Relaxed point defects in OsMg15Br6Cl26 (R-3m)

Each is one defect in a periodic cell, named by the atoms that it adds and removes. Nearby atoms may have rearranged, and its site needn't be the most stable one. Unless it was free, the lattice is the bulk crystal's, which may come from another functional.

One Br vacancy (Br5Cl26Mg15Os, charge -1), loosely relaxed in r2SCAN+rVV10:
47
Lattice="7.3015 4.2155 5.9271 -7.3015 4.2155 5.9271 0 -8.431 5.9271" pbc="T T T"
Cl 1.826 -3.112 4.516
Cl 3.608 -0.024 4.515
Cl -1.823 -3.095 4.566
Cl -3.638 0 4.611
Cl -0.038 0.024 4.594
Cl 1.78 3.131 4.568
Cl -1.819 3.154 4.608
Mg -3.588 -2.166 5.936
Mg -0.053 -2.108 5.899
Mg 1.801 1.1 5.899
Mg 0.084 4.193 5.933
Mg -1.837 1.062 5.974
Mg -1.676 -5.757 6.216
Mg 4.14 4.327 6.203
Cl 1.815 -1.048 7.249
Cl 0.016 -4.186 7.258
Cl -1.831 -1.043 7.338
Cl -3.666 2.12 7.316
Cl -0.01 2.111 7.336
Cl 3.634 2.079 7.257
Br 1.574 -7.321 7.375
Br 7.126 2.294 7.378
Cl -3.607 -2.093 10.488
Cl 0.037 -2.128 10.516
Cl 3.659 -2.111 10.541
Cl -1.809 1.045 10.468
Cl 1.863 1.035 10.516
Cl 0.011 4.17 10.488
Mg -1.796 -1.062 11.836
Mg -5.486 -1 11.772
Mg -3.662 2.115 11.822
Mg 0.022 2.087 11.837
Mg -1.876 5.25 11.771
Mg -3.687 -4.204 11.858
Os 6.903 -3.986 11.851
Mg 1.911 -1.101 11.877
Mg 1.799 5.296 11.86
Cl -1.826 -3.172 13.197
Cl 1.924 -3.195 13.242
Cl 3.731 -0.068 13.244
Cl -3.65 0.019 13.155
Cl 0.026 -0.015 13.176
Cl -1.842 3.152 13.156
Cl 1.834 3.165 13.199
Br -1.844 -1.07 16.141
Br -0.001 2.137 16.145
Br 1.824 -1.051 16.276

One Os vacancy (Br6Cl26Mg15, charge -2), relaxed in r2SCAN+rVV10:
47
Lattice="7.3015 4.2155 5.9271 -7.3015 4.2155 5.9271 0 -8.431 5.9271" pbc="T T T"
Br -0.002 -6.218 4.376
Br -5.388 3.111 4.374
Cl -1.853 -3.12 4.591
Cl 1.852 -3.122 4.594
Cl -3.632 -0.042 4.593
Cl 0.002 0.002 4.602
Cl 3.632 -0.039 4.591
Cl -1.779 3.17 4.595
Cl 1.779 3.169 4.589
Mg -1.798 -5.312 5.925
Mg 1.798 -5.317 5.926
Mg -0.001 -2.114 5.926
Mg 3.65 -2.105 5.925
Mg -5.504 1.104 5.926
Mg -1.833 1.06 5.924
Mg 1.834 1.062 5.924
Mg 5.503 1.106 5.924
Cl 0.001 -4.148 7.307
Cl -1.812 -1.043 7.306
Cl 1.809 -1.041 7.305
Cl -3.594 2.078 7.306
Cl -0.001 2.093 7.304
Cl 3.594 2.077 7.308
Br 1.911 -7.325 7.478
Br 5.388 -5.316 10.303
Cl -3.594 -2.073 10.469
Cl -0.002 -2.088 10.472
Cl 3.593 -2.073 10.474
Cl -1.811 1.047 10.473
Cl 1.81 1.049 10.47
Cl -0.001 4.153 10.472
Mg -3.709 -4.212 11.852
Mg 0.002 -4.213 11.852
Mg 3.704 -4.215 11.852
Mg -1.834 -1.056 11.853
Mg 1.83 -1.053 11.851
Mg 0 2.118 11.853
Mg 3.65 2.109 11.853
Cl -1.78 -3.167 13.185
Cl 1.78 -3.161 13.185
Cl -3.634 0.045 13.185
Cl -0.003 0.002 13.178
Cl 3.629 0.043 13.186
Cl -1.853 3.126 13.184
Cl 1.852 3.126 13.186
Br 5.384 -3.106 13.397
Br -0.001 6.222 13.402

One interstitial Cl atom (Br6Cl27Mg15Os, charge +1), loosely relaxed in r2SCAN+rVV10:
49
Lattice="7.3015 4.2155 5.9271 -7.3015 4.2155 5.9271 0 -8.431 5.9271" pbc="T T T"
Br 0.025 -2.061 1.538
Cl -1.838 -3.159 4.466
Cl 1.872 -3.131 4.533
Cl -3.635 -0.051 4.515
Cl -1.743 3.044 4.47
Cl 1.864 2.969 4.456
Cl 0.067 -0.071 4.577
Br -5.494 3.212 4.577
Cl 3.713 -0.179 4.82
Mg -0.014 -2.137 5.901
Mg -1.765 0.943 5.899
Os 7.229 4.191 5.947
Mg -5.398 0.912 5.952
Mg -3.318 4.092 5.978
Mg 3.693 -2.219 6.097
Mg 1.845 0.914 6.062
Mg 5.475 0.896 6.089
Cl -0.099 -4.207 7.184
Cl -1.837 -1.131 7.249
Cl 0.032 2.056 7.241
Cl -3.538 1.958 7.259
Cl 3.635 2.069 7.293
Br 5.286 5.159 7.332
Cl 1.785 -1.186 7.368
Br 1.03 -7.1 7.489
Cl -4.044 5.115 8.042
Cl 0.032 -2.168 10.346
Br -1.753 7.294 10.332
Cl 3.621 -2.167 10.362
Cl 1.819 1.034 10.424
Cl -1.832 0.995 10.531
Cl -3.632 -2.231 10.612
Cl 0.002 4.166 10.576
Mg 0.143 -4.32 11.665
Mg 3.538 -4.314 11.703
Mg 1.82 -1.107 11.713
Mg 5.367 -1.019 11.713
Mg -5.447 -0.939 11.726
Mg -1.732 -1.123 11.803
Mg 0.025 2.028 11.845
Mg 3.648 2.06 11.785
Cl -1.382 -3.221 13.136
Cl 1.867 -3.222 13.084
Cl 3.616 -0.048 13.126
Cl -3.649 -0.107 13.226
Cl 0.062 -0.084 13.156
Cl 1.868 3.069 13.222
Cl -1.742 3.029 13.343
Br -0.029 1.989 16.234

One interstitial Cl atom (Br6Cl27Mg15Os, charge -1), loosely relaxed in r2SCAN+rVV10:
49
Lattice="7.3015 4.2155 5.9271 -7.3015 4.2155 5.9271 0 -8.431 5.9271" pbc="T T T"
Br -1.788 0.996 1.48
Br 1.793 0.995 1.487
Cl -1.77 -3.188 4.581
Cl 1.768 -3.18 4.597
Cl -3.618 -0.008 4.568
Cl 3.617 -0.005 4.586
Cl -1.838 3.067 4.586
Cl 1.836 3.069 4.59
Cl 0.002 -0.037 4.838
Mg -3.575 4.165 5.92
Mg 3.574 4.169 5.915
Mg -0.006 -1.983 6.411
Mg -1.674 0.932 6.427
Mg 1.686 0.913 6.434
Cl -2.36 -1.399 7.333
Cl -0.006 -4.234 7.359
Cl 2.367 -1.395 7.362
Br -7.296 2.108 7.401
Cl -3.638 2.051 7.356
Cl 3.637 2.059 7.358
Cl 0.002 2.667 7.359
Cl -0.005 -0.052 8.049
Cl -0.003 -2.156 10.384
Cl 3.659 -2.157 10.448
Cl -1.827 1.011 10.374
Cl 1.821 1.008 10.373
Cl -0.003 4.19 10.438
Br -1.79 7.357 10.37
Br 1.793 7.36 10.368
Cl -3.661 -2.151 10.455
Mg -0.001 -4.163 11.645
Mg -3.562 2.018 11.64
Mg 3.563 2.02 11.617
Mg -1.828 -1.098 11.745
Mg 1.827 -1.101 11.741
Mg -0.001 2.073 11.73
Mg -5.447 -1.024 11.85
Mg 5.437 -1.024 11.843
Mg -1.864 5.169 11.84
Mg 1.871 5.164 11.828
Os 0.003 8.393 11.848
Cl -1.83 -3.096 13.137
Cl 1.824 -3.098 13.136
Cl -3.559 -0.097 13.136
Cl 3.554 -0.09 13.128
Cl 0.001 -0.037 13.073
Cl -1.723 3.071 13.128
Cl 1.735 3.067 13.119
Br -0.004 2.032 16.305

One interstitial Br atom (Br7Cl26Mg15Os, charge +1), loosely relaxed in r2SCAN+rVV10:
49
Lattice="7.3015 4.2155 5.9271 -7.3015 4.2155 5.9271 0 -8.431 5.9271" pbc="T T T"
Br 1.734 0.997 1.544
Cl -1.798 -3.063 4.437
Cl 1.832 -3.188 4.518
Cl 3.622 -0.085 4.474
Cl -3.536 0.065 4.467
Cl 1.747 3.118 4.549
Cl -0.003 0.037 4.59
Cl -1.725 3.251 4.88
Mg 3.514 4.097 5.824
Mg -1.887 -4.988 5.863
Mg 0.043 -2.06 5.9
Mg 1.823 0.989 5.911
Mg 1.879 -5.2 5.954
Mg -1.745 1.073 6.094
Mg -3.561 4.236 6.114
Mg 0.041 4.243 6.129
Cl 0.028 -4.108 7.233
Cl -1.828 -1.076 7.244
Cl 3.642 1.929 7.199
Cl 1.863 -1.096 7.26
Cl -3.647 2.045 7.305
Cl 0.102 2.066 7.392
Br 5.655 4.318 7.524
Br -2.499 -6.121 8.076
Br -5.446 -5.235 10.323
Cl 1.828 1.043 10.342
Br -1.737 7.344 10.326
Cl -1.84 0.99 10.435
Cl 0.029 4.151 10.364
Cl 0.009 -2.153 10.535
Br 7.251 -2.227 10.481
Cl -3.638 -2.142 10.579
Cl 3.691 -2.11 10.595
Mg 0.016 2.063 11.715
Mg 3.636 2.228 11.652
Mg -1.837 5.089 11.721
Mg 1.929 5.162 11.697
Mg 1.79 -1.01 11.791
Mg -3.641 2.062 11.797
Mg -1.807 -1.059 11.86
Os 0.05 8.308 11.863
Cl 3.441 0.369 13.122
Cl -1.794 3.087 13.137
Cl 1.825 3.163 13.084
Cl 1.863 -3.183 13.233
Cl -3.632 0.018 13.235
Cl 0.009 0.027 13.162
Br 0.165 6.133 13.258
Cl -1.794 -3.078 13.364

One interstitial Br atom (Br7Cl26Mg15Os, charge -1), loosely relaxed in r2SCAN+rVV10:
49
Lattice="7.3015 4.2155 5.9271 -7.3015 4.2155 5.9271 0 -8.431 5.9271" pbc="T T T"
Br 1.688 0.974 1.499
Br 5.433 3.134 4.432
Cl -1.839 -3.17 4.626
Cl 1.704 -3.22 4.563
Cl -3.664 -0.009 4.625
Cl 3.53 -0.014 4.572
Cl -1.936 3.082 4.563
Cl 1.755 3.061 4.572
Cl -0.082 -0.049 4.841
Mg 1.769 -5.256 5.938
Mg 5.357 0.943 5.899
Mg -3.666 4.158 5.938
Mg 3.497 4.164 5.899
Os 7.215 4.164 5.924
Mg -0.022 -1.996 6.423
Mg 1.628 0.939 6.378
Mg -1.738 0.979 6.422
Cl 2.294 -1.46 7.323
Cl 3.562 2.054 7.35
Cl -0.116 2.715 7.324
Cl -0.062 -4.266 7.367
Cl -3.725 2.077 7.367
Br 7.213 2.097 7.404
Br 5.42 5.198 7.408
Br -2.428 -1.403 7.567
Cl 0.047 0.024 8.031
Cl 3.592 -2.159 10.433
Br 7.212 -2.197 10.38
Cl -0.08 -2.133 10.353
Cl -1.886 0.994 10.354
Cl 1.776 1.023 10.396
Cl -0.072 4.187 10.432
Br 1.708 7.339 10.378
Cl -3.786 -2.187 10.491
Mg -0.092 -4.145 11.598
Mg -3.635 1.991 11.598
Mg -1.917 -1.109 11.728
Mg 1.755 -1.107 11.722
Mg 3.49 2.014 11.677
Mg -0.079 2.071 11.722
Mg 5.367 -1.033 11.852
Mg 1.789 5.161 11.852
Cl -0.078 -0.047 13.049
Cl -1.907 -3.087 13.126
Cl 1.742 -3.105 13.107
Cl -3.626 -0.11 13.125
Cl 3.469 -0.134 13.138
Cl -1.818 3.057 13.107
Cl 1.62 3.067 13.139

One interstitial Os atom (Br6Cl26Mg15Os2, charge +2), loosely relaxed in r2SCAN+rVV10:
49
Lattice="7.3015 4.2155 5.9271 -7.3015 4.2155 5.9271 0 -8.431 5.9271" pbc="T T T"
Br -1.676 1.063 1.53
Br 1.682 1.061 1.533
Os 0.003 2.155 3.054
Cl 0.005 0.214 4.536
Cl -1.682 3.122 4.521
Cl 1.689 3.12 4.52
Cl -1.752 -3.091 4.599
Cl 1.758 -3.092 4.601
Cl -3.564 0.009 4.597
Cl 3.571 0.008 4.597
Mg 0.003 -2.116 6.016
Mg -1.853 1.041 6.099
Mg 1.861 1.042 6.101
Mg 0.004 4.287 6.107
Cl -1.775 -1.077 7.328
Cl 1.781 -1.077 7.329
Cl -3.65 2.19 7.257
Cl 3.659 2.191 7.258
Cl 0.002 -4.382 7.423
Cl 0.003 2.134 7.352
Cl 0.002 -2.164 10.52
Cl -3.627 -2.137 10.466
Cl 3.632 -2.137 10.465
Cl -1.854 1.047 10.468
Cl 1.86 1.047 10.468
Cl 0.003 4.174 10.47
Mg -3.606 -4.229 11.749
Mg 3.611 -4.229 11.748
Mg -5.406 -1.001 11.733
Mg 5.411 -1 11.73
Mg -1.811 -1.031 11.826
Mg 1.815 -1.031 11.825
Mg 0.002 2.089 11.818
Mg -1.836 5.193 11.82
Mg 1.843 5.192 11.821
Mg -3.63 2.11 11.859
Mg 3.636 2.111 11.858
Cl -1.901 -3.175 13.206
Cl 1.908 -3.175 13.206
Cl -3.677 -0.013 13.188
Cl 0.003 -0.008 13.175
Cl 3.682 -0.012 13.185
Cl -1.837 3.143 13.211
Cl 1.841 3.142 13.211
Br 0.004 6.357 13.296
Br -1.776 -1.045 16.245
Br 1.782 -1.049 16.248
Br 0.003 2.06 16.265
Os 0.004 -0.001 17.758

One interstitial Os atom (Br6Cl26Mg15Os2, charge +1, atomic moments summing to 0.9 μB), loosely relaxed in r2SCAN+rVV10:
49
Lattice="7.3015 4.2155 5.9271 -7.3015 4.2155 5.9271 0 -8.431 5.9271" pbc="T T T"
Br -1.705 1.014 1.458
Br 1.703 1.016 1.466
Os 0.003 2.195 3.092
Cl 0.005 0.226 4.543
Cl -1.75 -3.107 4.617
Cl 1.756 -3.107 4.618
Cl -3.574 -0.008 4.581
Cl 3.582 -0.009 4.583
Cl -1.795 3.181 4.59
Cl 1.808 3.183 4.596
Mg -3.654 -2.105 5.93
Mg 0.003 -2.13 6.049
Mg -1.845 1.088 6.034
Mg 1.854 1.088 6.036
Mg 0.004 4.264 6.022
Cl -1.781 -1.045 7.311
Cl 1.787 -1.046 7.312
Cl -3.66 2.127 7.286
Cl 0.003 2.145 7.338
Cl 3.67 2.125 7.288
Cl 0 -4.374 7.41
Cl -3.623 -2.111 10.468
Cl 0.002 -2.137 10.497
Cl 3.625 -2.109 10.464
Cl -1.852 1.046 10.474
Cl 1.858 1.046 10.472
Cl 0.003 4.162 10.464
Mg -3.634 -4.216 11.824
Mg 3.64 -4.215 11.823
Mg -5.42 -1.032 11.775
Mg -1.818 -1.046 11.831
Mg 1.823 -1.045 11.83
Mg 5.423 -1.033 11.771
Mg 0.003 2.092 11.815
Mg -1.84 5.2 11.815
Mg 1.848 5.198 11.814
Mg -3.642 2.11 11.859
Cl -1.854 -3.148 13.219
Cl 1.859 -3.146 13.22
Cl -3.672 0.001 13.195
Cl 0.002 0.001 13.164
Cl 3.677 0.001 13.192
Cl -1.836 3.136 13.205
Cl 1.843 3.136 13.204
Br 0.006 6.345 13.3
Br -1.801 -1.076 16.226
Br 1.809 -1.077 16.23
Br 0.004 2.056 16.255
Os 0.003 -0.044 17.701

Cl in place of one Mg atom (Br6Cl27Mg14Os, charge +1), loosely relaxed in r2SCAN+rVV10:
48
Lattice="7.3015 4.2155 5.9271 -7.3015 4.2155 5.9271 0 -8.431 5.9271" pbc="T T T"
Br 1.453 1.017 1.519
Cl -1.371 2.946 4.294
Cl -1.826 -3.107 4.548
Cl 0.096 -0.108 4.546
Cl 3.625 -0.072 4.545
Cl -3.649 0.052 4.513
Cl 1.86 3.118 4.545
Cl 1.853 -3.212 4.561
Mg -1.697 1.08 5.765
Mg -3.648 -2.059 5.895
Mg 5.379 0.928 5.92
Cl -3.512 4.212 5.933
Mg -0.036 4.217 5.929
Mg 1.821 -5.182 5.991
Mg 0.004 -2.1 5.967
Mg 1.823 1.021 5.955
Cl -3.576 2.268 7.133
Cl -1.848 -0.967 7.238
Cl -0.042 -4.181 7.285
Cl 1.843 -1.097 7.307
Cl 0.016 2.087 7.281
Cl 3.632 2.068 7.278
Br 7.264 2.134 7.382
Br 5.395 5.217 7.392
Br 5.393 -5.213 10.376
Br 7.264 -2.137 10.387
Cl 0.017 -2.089 10.498
Cl 3.629 -2.068 10.495
Cl -1.85 0.963 10.536
Cl 1.845 1.097 10.467
Cl -0.044 4.175 10.484
Cl -3.579 -2.272 10.65
Os 7.207 -4.217 11.847
Mg 1.822 -1.02 11.822
Mg 5.379 -0.928 11.85
Mg 0.002 2.099 11.804
Mg 1.819 5.18 11.776
Mg 3.47 -4.215 11.85
Mg -3.649 2.059 11.879
Mg -1.7 -1.08 12.012
Cl 1.864 -3.118 13.232
Cl 0.094 0.113 13.227
Cl 3.625 0.073 13.228
Cl -1.828 3.109 13.224
Cl 1.853 3.213 13.21
Cl -3.654 -0.051 13.262
Cl -1.365 -2.939 13.489
Br 1.453 -1.027 16.25

Cl in place of one Mg atom (Br6Cl27Mg14Os, charge -1), loosely relaxed in r2SCAN+rVV10:
48
Lattice="7.3015 4.2155 5.9271 -7.3015 4.2155 5.9271 0 -8.431 5.9271" pbc="T T T"
Br 1.278 1.104 1.556
Cl -1.837 -3.153 4.496
Cl 1.802 -3.098 4.534
Cl -3.633 -0.051 4.525
Cl 1.822 3.066 4.462
Br -5.531 3.18 4.518
Cl 3.628 -0.066 4.612
Cl -0.019 -0.019 4.608
Cl -1.764 3.09 4.571
Mg -0.014 -2.108 5.92
Os 7.252 4.181 5.901
Mg -5.357 1.035 5.964
Mg 1.796 1.003 5.955
Mg -1.879 1.129 5.977
Cl -0.014 -4.218 7.192
Cl 3.631 2.084 7.22
Cl -1.809 -1.126 7.255
Cl 1.829 -1.095 7.297
Cl 0.055 2.094 7.295
Cl -3.639 1.764 7.446
Br 7.263 2.14 7.414
Cl -3.699 5.084 7.445
Cl 0.04 -2.128 10.361
Cl 3.64 -2.098 10.366
Cl -3.613 -1.903 10.366
Cl 1.859 1.049 10.405
Cl -1.805 1.068 10.481
Cl 0.017 4.192 10.522
Mg -0.022 -4.282 11.72
Mg 3.565 -4.256 11.69
Mg 1.811 -1.074 11.737
Mg -5.359 -1.005 11.714
Mg -1.822 -1.159 11.784
Mg 5.425 -1.007 11.767
Mg -3.634 2.071 11.845
Mg 0.019 2.085 11.781
Mg 3.65 2.108 11.827
Mg -1.848 5.172 11.846
Cl 1.92 -3.19 13.069
Cl 0.049 0.025 13.103
Cl 3.629 -0.019 13.136
Br 5.363 -3.214 13.25
Cl -3.643 0.022 13.196
Cl -1.821 3.12 13.222
Cl 1.805 3.078 13.179
Cl -1.172 -2.976 13.359
Br -1.797 -1.082 16.218
Br 0 2.019 16.251

Cl in place of one Mg atom (Br6Cl27Mg14Os, charge -3), loosely relaxed in r2SCAN+rVV10:
48
Lattice="7.3015 4.2155 5.9271 -7.3015 4.2155 5.9271 0 -8.431 5.9271" pbc="T T T"
Cl -2.368 2.951 4.191
Cl 2.359 2.961 4.2
Cl -1.778 -3.139 4.554
Cl 1.777 -3.143 4.553
Cl -3.68 -0.099 4.565
Cl 3.688 -0.099 4.563
Cl 0.005 0.069 4.69
Mg -1.865 -5.203 5.939
Mg 1.868 -5.206 5.939
Mg -5.38 1.008 5.872
Mg 5.384 1.008 5.871
Mg 0.002 -2.009 6.08
Mg -1.519 1.549 6.064
Mg 1.508 1.57 6.069
Cl -0.014 3.41 6.083
Cl 0.001 -4.217 7.286
Cl 1.949 -1.258 7.33
Cl -1.948 -1.249 7.325
Cl -3.589 2.12 7.274
Cl 3.588 2.114 7.276
Br -7.297 2.146 7.376
Cl 0.003 1.101 7.934
Cl -3.673 -2.025 10.423
Cl 3.673 -2.023 10.428
Cl 0 -1.905 10.422
Cl 0.004 4.185 10.488
Cl -1.862 1.074 10.554
Cl 1.865 1.077 10.552
Mg -3.494 -4.167 11.754
Mg 3.506 -4.167 11.755
Os 7.292 -4.198 11.841
Mg -1.769 -1.114 11.82
Mg 1.766 -1.112 11.821
Mg -3.658 2.118 11.835
Mg 0.001 2.111 11.83
Mg 3.657 2.118 11.836
Cl -3.614 0.04 13.165
Cl 3.616 0.04 13.164
Cl -0.003 0.06 13.218
Cl -1.794 3.177 13.231
Cl 1.796 3.177 13.232
Br -5.519 -3.195 13.281
Br 5.515 -3.19 13.283
Cl -2.072 -2.971 13.28
Cl 2.069 -2.977 13.271
Br -1.714 -1.017 16.3
Br 1.712 -1.015 16.311
Br 0.001 2.091 16.287

Cl in place of one Mg atom (Br6Cl27Mg14Os, charge -2, atomic moments summing to 0.9 μB), loosely relaxed in r2SCAN+rVV10:
48
Lattice="7.3015 4.2155 5.9271 -7.3015 4.2155 5.9271 0 -8.431 5.9271" pbc="T T T"
Br 1.344 1.097 1.694
Br 5.442 3.163 4.45
Cl -1.885 -3.183 4.539
Cl -1.548 2.938 4.516
Cl 1.706 -3.108 4.574
Cl 0.002 -0.069 4.649
Cl -3.665 -0.046 4.558
Cl 3.606 0.001 4.558
Cl 1.814 3.109 4.594
Mg 3.531 4.187 5.888
Mg -1.866 -5.179 5.982
Mg 0.012 -2.167 5.978
Mg -5.377 1.038 6.03
Mg 1.797 0.982 5.967
Mg -1.852 1.096 5.988
Mg -0.094 4.133 6.023
Os 7.207 4.191 6.001
Cl -1.787 -1.095 7.206
Cl -0.116 -4.181 7.306
Cl 1.892 -1.123 7.305
Cl 3.622 2.058 7.284
Cl -3.631 1.901 7.377
Cl 0.072 2.027 7.377
Br 5.354 5.221 7.427
Br 7.222 2.132 7.487
Cl -1.184 5.412 7.696
Cl -3.447 -1.067 9.813
Cl -1.712 1.387 10.388
Br 1.575 7.341 10.438
Cl 0.021 -2.214 10.477
Cl 3.64 -2.085 10.494
Cl 1.859 1.035 10.461
Cl 0.05 4.244 10.604
Mg -5.018 -1.466 11.548
Cl -3.527 -3.345 11.728
Mg -3.641 1.999 11.716
Mg -1.973 -1.522 11.792
Mg 1.762 -1.067 11.835
Mg -0.003 2.103 11.832
Mg 3.641 2.105 11.856
Mg -1.881 5.144 11.871
Cl -3.619 -0.081 13.1
Cl -0.045 0.017 13.084
Cl 1.93 -3.16 13.209
Cl 3.579 0.017 13.228
Cl 1.785 3.087 13.206
Cl -1.881 3.119 13.25
Br 0.008 2.02 16.337

Cl in place of one Os atom (Br6Cl27Mg15, charge -1), relaxed in r2SCAN+rVV10:
48
Lattice="7.3015 4.2155 5.9271 -7.3015 4.2155 5.9271 0 -8.431 5.9271" pbc="T T T"
Br 1.898 1.099 1.553
Br 5.272 3.049 4.309
Cl 1.821 -3.121 4.639
Cl 3.589 -0.053 4.598
Cl -0.035 -0.013 4.646
Cl -1.797 3.143 4.645
Cl 1.745 3.14 4.597
Cl -1.884 -3.123 4.659
Cl -3.651 -0.062 4.666
Mg 3.633 -2.093 5.939
Mg 5.464 1.094 5.909
Mg 0.003 4.197 5.94
Mg 3.678 4.192 5.908
Mg 1.842 -5.245 6.035
Mg -3.681 -2.126 5.986
Mg -0.021 -2.091 6.003
Mg -1.825 1.034 6.013
Mg 1.809 1.049 5.96
Mg -3.617 4.226 6.046
Mg -1.947 -5.264 6.108
Mg -5.539 0.944 6.124
Cl 1.802 -1.053 7.348
Cl 3.586 2.075 7.312
Cl -0.031 -4.164 7.352
Cl -1.854 -1.067 7.38
Cl -3.629 2.063 7.359
Cl -0.013 2.093 7.353
Br 7.272 2.055 7.457
Br 5.409 5.28 7.459
Br 7.131 -1.595 10.182
Br 2.196 6.951 10.172
Cl -0.033 -2.128 10.446
Cl -1.861 1.039 10.445
Cl -3.625 -2.096 10.522
Cl 3.596 -2.056 10.498
Cl 1.818 1.053 10.48
Cl 0.016 4.145 10.505
Mg -1.845 -1.061 11.818
Mg 1.777 -1.076 11.791
Mg -0.049 2.079 11.794
Cl -0.045 -0.024 13.116
Cl -1.752 -3.155 13.22
Cl 1.785 -3.169 13.161
Cl -3.617 0.062 13.215
Cl -1.855 3.134 13.165
Cl 3.53 0.036 13.262
Cl 1.796 3.038 13.267
Cl 0.871 0.472 16.152

Cl in place of one Os atom (Br6Cl27Mg15, charge -3), loosely relaxed in r2SCAN+rVV10:
48
Lattice="7.3015 4.2155 5.9271 -7.3015 4.2155 5.9271 0 -8.431 5.9271" pbc="T T T"
Br -0.014 -6.04 4.337
Br -5.24 3.01 4.338
Cl 3.52 -0.18 4.519
Cl 1.594 3.138 4.516
Cl -1.843 -3.096 4.633
Cl -3.604 -0.045 4.633
Cl -0.024 -0.013 4.597
Cl 1.86 -3.125 4.654
Cl -1.782 3.176 4.656
Mg 1.902 1.102 5.814
Cl 6.594 3.803 5.927
Mg -1.781 -5.233 6.011
Mg 0.036 -2.07 5.966
Mg -5.426 1.076 6.012
Mg -1.778 1.068 5.966
Cl 3.709 2.146 7.171
Cl 0.025 -4.098 7.348
Cl -1.795 -1.035 7.331
Cl 1.829 -0.982 7.319
Cl -3.541 2.073 7.348
Cl 0.06 2.078 7.318
Br -2.249 -6.929 7.816
Br -7.131 1.515 7.817
Cl -3.592 -2.071 10.437
Cl 0.018 -2.057 10.425
Cl -1.775 1.048 10.425
Cl 1.807 1.044 10.445
Cl 3.681 -2.077 10.502
Cl 0.039 4.229 10.5
Mg -3.687 -4.213 11.846
Mg 0.042 -4.215 11.843
Mg 4.251 -4.186 11.758
Mg -5.492 -1.082 11.844
Mg -1.811 -1.044 11.797
Mg -3.632 2.148 11.845
Mg 3.657 2.113 11.825
Mg -1.508 5.77 11.756
Mg 1.836 -1.083 11.852
Mg -0.021 2.134 11.85
Cl -1.757 -3.182 13.09
Cl 1.748 -3.149 13.145
Cl -3.636 0.073 13.089
Cl -1.854 3.091 13.146
Cl -0.01 -0.004 13.163
Cl 3.572 0.131 13.176
Cl 1.898 3.031 13.175
Br -5.351 -3.087 13.385
Br -2.626 -1.51 15.641

Cl in place of one Os atom (Br6Cl27Mg15, charge -2, atomic moments summing to 0.8 μB), relaxed in r2SCAN+rVV10:
48
Lattice="7.3015 4.2155 5.9271 -7.3015 4.2155 5.9271 0 -8.431 5.9271" pbc="T T T"
Br 2.025 1.175 1.678
Cl 1.831 -3.079 4.613
Cl 3.6 -0.049 4.602
Cl -1.756 3.13 4.61
Cl 1.755 3.144 4.601
Cl -1.952 -3.006 4.715
Cl -3.578 -0.189 4.714
Cl -0.021 -0.01 4.655
Mg 3.62 -2.119 5.926
Mg -0.029 4.198 5.923
Mg -0.013 -2.106 6.005
Mg -5.497 0.95 6.049
Mg -1.834 1.048 6.002
Mg 1.817 1.051 5.957
Mg -1.926 -5.233 6.051
Mg -3.678 -2.123 6.121
Cl -0.017 -4.173 7.337
Cl 1.808 -1.042 7.35
Cl -3.628 2.078 7.331
Cl -0.001 2.091 7.348
Cl 3.598 2.08 7.303
Cl -1.801 -1.036 7.439
Br 7.001 -1.343 10.083
Br 2.34 6.722 10.07
Cl -6.342 -3.673 10.466
Cl -3.565 -2.051 10.461
Cl -0.025 -2.098 10.478
Cl 3.552 -2.043 10.508
Cl -1.832 1.032 10.479
Cl 0.003 4.099 10.509
Cl 1.803 1.042 10.557
Mg -3.85 -4.226 11.768
Mg 3.69 -4.231 11.813
Mg -5.581 -1.204 11.778
Mg -1.821 5.314 11.815
Mg -1.859 -1.071 11.886
Mg 1.765 -1.078 11.861
Mg -0.052 2.069 11.863
Cl 1.767 -3.213 13.145
Cl -1.897 3.141 13.149
Cl -1.811 -3.197 13.162
Cl -3.674 0.037 13.166
Cl -0.049 -0.027 13.206
Cl 3.552 0.012 13.304
Cl 1.785 3.073 13.303
Br 5.416 -3.131 13.352
Br -0.003 6.259 13.35
Br -2.01 -1.159 16.143

Br in place of one Mg atom (Br7Cl26Mg14Os, charge +1), loosely relaxed in r2SCAN+rVV10:
48
Lattice="7.3015 4.2155 5.9271 -7.3015 4.2155 5.9271 0 -8.431 5.9271" pbc="T T T"
Br 1.433 1.003 1.486
Cl -1.322 2.925 4.298
Cl -1.829 -3.107 4.549
Cl 0.098 -0.114 4.549
Cl 3.618 -0.076 4.541
Cl -3.646 0.058 4.521
Cl 1.871 3.118 4.549
Cl 1.847 -3.205 4.554
Mg -1.688 1.057 5.781
Mg -3.649 -2.058 5.895
Mg 5.37 0.93 5.919
Br -3.478 4.213 5.938
Mg 0.012 4.221 5.938
Mg 1.808 -5.177 5.975
Mg 0.003 -2.106 5.966
Mg 1.825 1.018 5.959
Cl -1.842 -0.981 7.247
Cl -3.576 2.177 7.197
Cl -0.042 -4.184 7.284
Cl 1.841 -1.102 7.307
Cl 0.019 2.088 7.29
Cl 3.625 2.064 7.285
Br 7.241 2.134 7.382
Br 5.37 5.23 7.408
Br 5.363 -5.229 10.364
Br 7.245 -2.138 10.379
Cl 0.023 -2.087 10.496
Cl 3.623 -2.062 10.489
Cl -1.846 0.977 10.528
Cl 1.846 1.102 10.464
Cl -0.051 4.172 10.483
Cl -3.571 -2.185 10.59
Os 7.155 -4.214 11.843
Mg 1.829 -1.013 11.821
Mg 5.374 -0.933 11.848
Mg 0.002 2.106 11.803
Mg 1.803 5.172 11.782
Mg 3.484 -4.215 11.851
Mg -3.651 2.059 11.878
Mg -1.687 -1.055 12.004
Cl 1.883 -3.115 13.233
Cl 0.101 0.126 13.224
Cl 3.626 0.078 13.23
Cl -1.834 3.108 13.223
Cl 1.848 3.208 13.214
Cl -3.658 -0.059 13.252
Cl -1.307 -2.905 13.498
Br 1.42 -1.035 16.267
